Relaxed crystal structures

SrP2 (P21/m), relaxed in r2SCAN+rVV10:
{"group": "P2_1/m", "cell": {"a": 5.216, "b": 5.486, "c": 5.674, "beta": 108.76}, "sites": [["Sr", "2e", 0.2944, 0.25, 0.7086], ["P", "4f", 0.178, 0.0499, 0.1678]]}

SrGeN2 (R-3m), relaxed in r2SCAN+rVV10:
{"group": "R-3m", "cell": {"a": 3.195, "c": 16.862}, "sites": [["Sr", "3a", 0, 0, 0], ["Ge", "3b", 0, 0, 0.5], ["N", "6c", 0, 0, 0.2293]]}
